Relaxed structures: Pm-3m NiAl(110) on Pm-3m BaNbO3(100)

3 cells of NiAl(110) on 2 of BaNbO3(100), with [1-10] along [010]; the film is strained by +1.1% and −4.6% in the plane and +2.1% along its normal. The learned potential PET-MAD placed the film on the substrate, for up to three pairs of terminations. DFT then relaxed up to 6 Å on each side of the interface, with the rest of the substrate held and the rest of the film rigid, and the same atoms of each slab alone.

The interface (18 Al, 6 Ba, 6 Nb, 18 Ni and 18 O atoms), relaxed in r2SCAN+rVV10:
66
Lattice="4.0871 0 0 0 8.1741 0 0 0 36" pbc="T T F"
O 2.041 2.039 6.555
Ba 0.006 4.086 6.639
O 2.041 6.126 6.555
Ba 0.006 8.173 6.639
O 0 2.042 8.568
Nb 2.043 2.041 8.569
O 2.045 4.084 8.568
O 0 6.129 8.568
Nb 2.043 6.128 8.569
O 2.045 8.171 8.568
O 2.043 2.043 10.62
O 2.043 6.13 10.62
Ba 4.085 4.083 10.654
Ba 4.085 8.17 10.654
O 4.086 2.043 12.647
O 2.043 4.086 12.629
O 4.086 6.128 12.646
O 2.043 8.173 12.642
Nb 2.043 2.048 12.692
Nb 2.043 6.123 12.692
Ba 0 0 14.722
O 2.043 2.074 14.669
O 2.043 6.099 14.669
Ba 0 4.088 14.766
O 2.044 0 16.433
Nb 2.044 2.017 16.845
O 0.001 2.163 16.767
O 2.044 4.087 16.762
O 0.001 6.013 16.767
Nb 2.044 6.163 16.846
Al 0.001 2.651 18.88
Ni 2.045 4.09 18.876
Al 0.001 5.527 18.879
Al 0.002 0.002 19.165
Ni 2.045 1.374 19.251
Ni 2.045 6.805 19.251
Ni 0.004 4.09 20.998
Ni 0.003 1.411 21.136
Al 2.047 2.766 21.148
Al 2.047 5.413 21.149
Ni 0.003 6.768 21.137
Al 2.047 0.003 21.237
Al 0.005 0.003 23.204
Ni 2.048 1.383 23.228
Al 0.005 2.744 23.18
Ni 2.048 4.09 23.233
Al 0.005 5.436 23.18
Ni 2.048 6.797 23.228
Al 2.049 0.003 25.261
Ni 0.005 1.365 25.27
Al 2.049 2.728 25.261
Ni 0.005 4.09 25.27
Al 2.049 5.453 25.261
Ni 0.005 6.815 25.27
Al 0.008 0.003 27.328
Ni 2.052 1.365 27.282
Al 0.008 2.728 27.328
Ni 2.052 4.09 27.282
Al 0.008 5.453 27.328
Ni 2.052 6.814 27.282
Ni 0.008 1.365 29.298
Ni 0.008 4.09 29.298
Ni 0.008 6.815 29.298
Al 2.051 0.004 29.442
Al 2.051 2.729 29.442
Al 2.051 5.454 29.442

The strained slab of Pm-3m NiAl(110) alone (18 Al and 18 Ni atoms), relaxed in r2SCAN+rVV10:
36
Lattice="4.0871 0 0 0 8.1741 0 0 0 24" pbc="T T F"
Al 0.006 0.005 6.753
Al 0.006 2.73 6.753
Al 0.006 5.455 6.753
Ni 2.05 1.367 6.956
Ni 2.05 4.092 6.956
Ni 2.05 6.817 6.956
Al 2.05 0.005 8.917
Ni 0.007 1.368 8.905
Al 2.05 2.73 8.917
Ni 0.007 4.092 8.905
Al 2.05 5.455 8.917
Ni 0.007 6.817 8.905
Al 0.007 0.005 10.967
Ni 2.05 1.367 10.966
Al 0.007 2.73 10.967
Ni 2.05 4.092 10.966
Al 0.007 5.455 10.967
Ni 2.05 6.817 10.966
Al 2.05 0.005 13.022
Ni 0.006 1.367 13.031
Al 2.05 2.73 13.022
Ni 0.006 4.092 13.031
Al 2.05 5.455 13.022
Ni 0.006 6.817 13.031
Ni 2.053 1.367 15.043
Ni 2.053 4.092 15.043
Ni 2.053 6.816 15.043
Al 0.01 0.005 15.089
Al 0.01 2.73 15.089
Al 0.01 5.455 15.089
Ni 0.009 1.367 17.059
Ni 0.009 4.092 17.059
Ni 0.009 6.817 17.059
Al 2.053 0.006 17.203
Al 2.053 2.731 17.203
Al 2.053 5.456 17.203

The interface (18 Al, 6 Ba, 6 Nb, 18 Ni and 18 O atoms), relaxed in r2SCAN+rVV10:
66
Lattice="4.0871 0 0 0 8.1741 0 0 0 38.4" pbc="T T F"
O 0.001 2.045 7.285
O 2.042 4.086 7.284
O 0.001 6.132 7.285
O 2.042 8.173 7.284
Nb 2.044 2.044 7.354
Nb 2.044 6.131 7.354
Ba 4.085 4.085 9.247
Ba 4.085 8.173 9.247
O 2.045 2.043 9.29
O 2.045 6.13 9.29
O 2.046 0 11.347
O 0.002 2.044 11.347
O 2.046 4.087 11.347
O 0.002 6.131 11.347
Nb 2.045 2.043 11.352
Nb 2.045 6.13 11.352
Ba 0.003 0 13.416
O 2.046 2.042 13.403
Ba 0.002 4.089 13.415
O 2.046 6.133 13.401
O 2.046 0.001 15.426
O 0.002 2.044 15.419
O 2.046 4.088 15.414
O 0.002 6.133 15.416
Nb 2.046 2.046 15.481
Nb 2.046 6.132 15.484
O 2.046 2.052 17.371
O 2.046 6.123 17.368
Ba 0.003 0.011 17.632
Ba 0.004 4.085 17.629
Al 2.047 2.294 20.676
Al 2.047 5.027 20.75
Ni 0.004 0.941 20.839
Ni 0.004 3.655 20.834
Ni 0.004 6.384 20.848
Al 2.047 7.745 20.784
Al 0.005 2.299 22.837
Al 0.005 5.019 22.838
Al 0.005 7.749 22.84
Ni 2.049 0.948 22.861
Ni 2.048 3.652 22.857
Ni 2.048 6.38 22.869
Ni 0.006 0.937 24.904
Al 2.05 2.299 24.911
Ni 0.006 3.66 24.904
Al 2.05 5.02 24.909
Ni 0.006 6.385 24.901
Al 2.05 7.749 24.908
Ni 2.049 0.936 26.968
Al 0.006 2.298 26.959
Ni 2.049 3.66 26.968
Al 0.006 5.023 26.959
Ni 2.049 6.385 26.968
Al 0.006 7.747 26.959
Ni 0.009 0.935 28.98
Al 2.052 2.298 29.026
Ni 0.009 3.66 28.98
Al 2.052 5.023 29.026
Ni 0.009 6.385 28.98
Al 2.052 7.747 29.026
Ni 2.052 0.936 30.996
Ni 2.052 3.66 30.996
Ni 2.052 6.385 30.996
Al 0.008 2.299 31.14
Al 0.008 5.024 31.14
Al 0.008 7.749 31.14
